Relaxed surfaces of Sb5Se8 (F-43m)

Miller indices refer to the conventional cell with roughly a = 11.9 Å. A slab's termination, or an adsorbate's site, needn't be the most stable one. Unless it was free, the lattice is the bulk crystal's, which may come from another functional.

A (100) slab (10 Sb and 16 Se atoms), relaxed in r2SCAN+rVV10:
26
Lattice="8.2956 0 0 0 8.2956 0 0 0 23.1404" pbc="T T F"
Se 2.234 0 7.122
Se 6.061 0 7.122
Sb 4.148 2.159 7.273
Se 2.11 4.148 7.295
Se 6.186 4.148 7.295
Sb 4.148 6.137 7.273
Sb 0 0 8.494
Se 4.148 2.15 9.89
Sb 2.14 4.148 9.931
Sb 6.156 4.148 9.931
Se 4.148 6.145 9.89
Se 0 2.06 10.097
Se 0 6.235 10.097
Se 2.087 4.148 13.044
Se 6.208 4.148 13.044
Sb 0 2.008 13.209
Sb 0 6.288 13.209
Se 1.997 0 13.251
Se 6.298 0 13.251
Sb 4.148 4.148 14.646
Se 0 2.038 15.846
Se 0 6.257 15.846
Sb 1.989 0 15.867
Sb 6.307 0 15.867
Se 4.148 1.913 16.018
Se 4.148 6.382 16.018

A (311) slab (15 Sb and 24 Se atoms), relaxed in r2SCAN+rVV10 with the first 19 atoms held:
39
Lattice="8.2956 0 0 -4.1478 13.7567 0 0 0 25.6284" pbc="T T F"
Sb 0 8.843 10.677
Sb 4.148 6.253 10.962
Se 0 3.691 11.298
Se 4.148 3.699 11.414
Se -1.974 10.6 11.469
Se 1.974 10.6 11.469
Sb 0 12.328 12.32
Se 2.117 0.638 13.145
Se 6.178 0.638 13.145
Se 4.148 7.53 13.22
Se 0 7.625 13.152
Sb -1.927 9.424 13.963
Sb 1.927 9.424 13.963
Sb 4.148 2.59 14.215
Sb 0 0 14.5
Se 0 11.195 14.835
Se 2.174 4.347 15.006
Se 6.121 4.347 15.006
Se 4.148 11.203 14.951
Sb 0 1.445 7.396
Se 1.985 3.028 7.981
Se 6.31 3.028 7.981
Sb 0 4.927 9.093
Se 4.148 0.041 9.637
Se 0 0.072 9.619
Se -2.016 6.871 9.623
Se 2.016 6.871 9.623
Sb 2.128 1.777 10.435
Sb 6.167 1.777 10.435
Sb 4.148 6.29 15.915
Se 0 1.296 16.65
Se 4.148 1.421 16.596
Se -2.057 8.144 16.597
Se 2.057 8.144 16.597
Sb 2.168 3.261 17.373
Sb 6.127 3.261 17.373
Sb 0 7.569 18.049
Se 0 5.01 18.202
Se 4.148 4.982 18.296

A (331) slab (20 Sb and 32 Se atoms), relaxed in r2SCAN+rVV10 with the first 20 atoms held:
52
Lattice="8.2956 0 0 4.1478 18.0799 0 0 0 26.7832" pbc="T T F"
Se 4.148 4.718 11.647
Se 8.296 4.804 11.569
Se 6.121 13.729 11.699
Se 10.47 13.729 11.699
Sb 6.074 11.044 12.332
Sb 10.517 11.044 12.332
Sb 4.148 1.836 12.523
Se 2.03 8.118 13.021
Se 6.265 8.118 13.021
Se 4.148 17.108 13.078
Se 8.296 17.22 13.11
Sb 4.148 6.661 13.365
Sb 4.148 14.138 13.582
Se 8.296 11.379 14.339
Se 4.148 11.465 14.26
Se 2.174 2.31 14.391
Se 6.121 2.31 14.391
Sb 6.369 17.705 15.023
Sb 10.222 17.705 15.023
Sb 8.296 8.497 15.214
Sb 8.296 6.54 7.453
Se 8.296 3.944 7.757
Se 2.006 6.98 9.046
Se 6.29 6.98 9.046
Se 4.148 16.116 9.135
Sb 1.881 4.296 9.818
Sb 6.414 4.296 9.818
Sb 4.148 13.516 9.962
Se 2.05 1.382 10.311
Se 6.246 1.382 10.311
Se 8.296 10.511 10.308
Se 4.148 10.589 10.498
Sb 4.148 18.065 10.73
Sb 8.296 8.022 10.99
Se 6.205 14.66 15.655
Se 10.387 14.66 15.655
Se 4.148 5.53 15.778
Se 8.296 5.725 15.958
Sb 8.296 13.296 15.985
Sb 4.148 2.765 16.285
Se 8.296 18.019 16.89
Se 8.296 0.185 16.971
Se 6.361 9.034 17.048
Se 10.23 9.034 17.048
Sb 1.858 6.035 17.867
Sb 6.438 6.035 17.867
Se 8.296 12.357 18.331
Se 2.067 3.387 18.369
Se 6.228 3.387 18.369
Sb 8.296 9.689 18.643
Sb 8.296 1.876 18.854
Se 8.296 6.615 19.655

A (111) slab (10 Sb and 16 Se atoms), relaxed in r2SCAN+rVV10 with the first 10 atoms held:
26
Lattice="8.2956 0 0 -4.1478 7.1842 0 0 0 26.7996" pbc="T T F"
Se 0 4.789 11.917
Se 2.117 1.222 12.022
Se 6.178 1.222 12.022
Se 4.148 4.739 12.022
Sb 0 0 12.886
Sb 4.148 2.395 13.913
Se 0 0 15.48
Se 4.148 0.116 15.467
Se 2.174 3.534 15.467
Se 6.121 3.534 15.467
Sb 0 4.789 7.41
Se 0 2.518 8.7
Se -1.967 5.925 8.7
Se 1.967 5.925 8.7
Se 4.148 2.395 8.756
Sb -2.036 3.614 10.342
Sb 2.036 3.614 10.342
Sb 0 7.14 10.342
Sb 2.197 1.269 17.094
Sb 6.098 1.269 17.094
Sb 4.148 4.647 17.094
Se 0 2.419 18.682
Se 4.148 2.395 18.675
Se -2.053 5.975 18.682
Se 2.053 5.975 18.682
Sb 0 4.789 19.674

A (211) slab (25 Sb and 40 Se atoms), relaxed in r2SCAN+rVV10 with the first 33 atoms held:
65
Lattice="8.2956 0 0 0 20.32 0 0 0 28.4783" pbc="T T F"
Se 0 4.192 11.643
Se 4.148 4.18 11.759
Sb 4.148 6.773 11.759
Se 0 14.411 11.81
Se 4.148 14.516 11.759
Sb 4.148 19.293 11.759
Sb 0 9.373 11.929
Se 2.117 0.864 12.932
Se 6.178 0.864 12.932
Sb 2.221 16.147 12.872
Sb 6.074 16.147 12.872
Se 1.974 10.966 13.015
Se 6.322 10.966 13.015
Se 4.148 17.739 14.038
Sb 0 0 14.154
Se 4.148 7.638 14.204
Se 0 7.743 14.154
Sb 0 12.52 14.154
Se 0 17.727 14.154
Sb 4.148 2.6 14.324
Sb 1.927 9.373 15.266
Sb 6.369 9.373 15.266
Se 2.03 14.411 15.326
Se 6.265 14.411 15.326
Se 2.174 4.192 15.409
Se 6.121 4.192 15.409
Se 0 10.966 16.433
Se 4.148 0.97 16.549
Sb 4.148 5.746 16.549
Se 4.148 10.953 16.549
Sb 4.148 13.547 16.549
Se 0 0.864 16.599
Sb 0 16.147 16.719
Sb 0 2.643 7.417
Se 1.945 4.144 8.251
Se 6.35 4.144 8.251
Se 0 0.918 9.404
Se 4.148 0.877 9.395
Sb 0 5.74 9.652
Sb 4.148 16.139 9.708
Sb 2.125 2.445 10.51
Sb 6.171 2.445 10.51
Se 2.088 7.584 10.538
Se 6.208 7.584 10.538
Se 2.198 17.68 10.526
Se 6.098 17.68 10.526
Se 2.029 7.591 17.542
Se 6.267 7.591 17.542
Sb 2.18 2.635 17.685
Sb 6.115 2.635 17.685
Se 1.99 17.7 17.777
Se 6.305 17.7 17.777
Se 4.148 4.204 18.81
Se 0 4.258 18.792
Se 0 14.551 18.829
Sb 0 6.834 18.925
Se 4.148 14.375 18.891
Sb 0 19.52 19.048
Sb 1.973 16.234 19.924
Sb 6.323 16.234 19.924
Se 2.051 0.846 20.106
Se 6.245 0.846 20.106
Se 0 17.758 21.131
Se 4.148 17.792 21.053
Sb 4.148 0.013 21.375
